Relaxed crystal structures

Pb3As2 (R-3m), relaxed in optB86b-vdW:
{"group": "R-3m", "cell": {"a": 4.305, "c": 27.144}, "sites": [["Pb", "3a", 0, 0, 0], ["Pb", "6c", 0, 0, 0.2134], ["As", "6c", 0, 0, 0.3994]]}

Sn3As2 (R-3m), relaxed in optB86b-vdW:
{"group": "R-3m", "cell": {"a": 4.115, "c": 26.379}, "sites": [["Sn", "3a", 0, 0, 0], ["Sn", "6c", 0, 0, 0.2091], ["As", "6c", 0, 0, 0.4009]]}

Sn2As3 (R-3m), relaxed in optB86b-vdW:
{"group": "R-3m", "cell": {"a": 4.008, "c": 25.427}, "sites": [["As", "3a", 0, 0, 0], ["As", "6c", 0, 0, 0.1942], ["Sn", "6c", 0, 0, 0.3995]]}

Ge3As2 (R-3m), relaxed in optB86b-vdW:
{"group": "R-3m", "cell": {"a": 3.828, "c": 23.918}, "sites": [["Ge", "3a", 0, 0, 0], ["Ge", "6c", 0, 0, 0.2056], ["As", "6c", 0, 0, 0.4027]]}

Sn4As (R-3m), relaxed in optB86b-vdW:
{"group": "R-3m", "cell": {"a": 4.194, "c": 26.667}, "sites": [["As", "3a", 0, 0, 0], ["Sn", "6c", 0, 0, 0.1986], ["Sn", "6c", 0, 0, 0.3932]]}

PbSn2As2 (R-3m), relaxed in optB86b-vdW:
{"group": "R-3m", "cell": {"a": 4.155, "c": 26.842}, "sites": [["Pb", "3a", 0, 0, 0], ["Sn", "6c", 0, 0, 0.2084], ["As", "6c", 0, 0, 0.405]]}

PbGe2As2 (R-3m), relaxed in optB86b-vdW:
{"group": "R-3m", "cell": {"a": 3.883, "c": 26.369}, "sites": [["Pb", "3a", 0, 0, 0], ["Ge", "6c", 0, 0, 0.2032], ["As", "6c", 0, 0, 0.4144]]}

Sn2GeAs2 (R-3m), relaxed in optB86b-vdW:
{"group": "R-3m", "cell": {"a": 4.033, "c": 25.386}, "sites": [["Ge", "3a", 0, 0, 0], ["Sn", "6c", 0, 0, 0.2111], ["As", "6c", 0, 0, 0.3943]]}

Pb2SnAs2 (R-3m), relaxed in optB86b-vdW:
{"group": "R-3m", "cell": {"a": 4.205, "c": 27.223}, "sites": [["Sn", "3a", 0, 0, 0], ["Pb", "6c", 0, 0, 0.2138], ["As", "6c", 0, 0, 0.395]]}
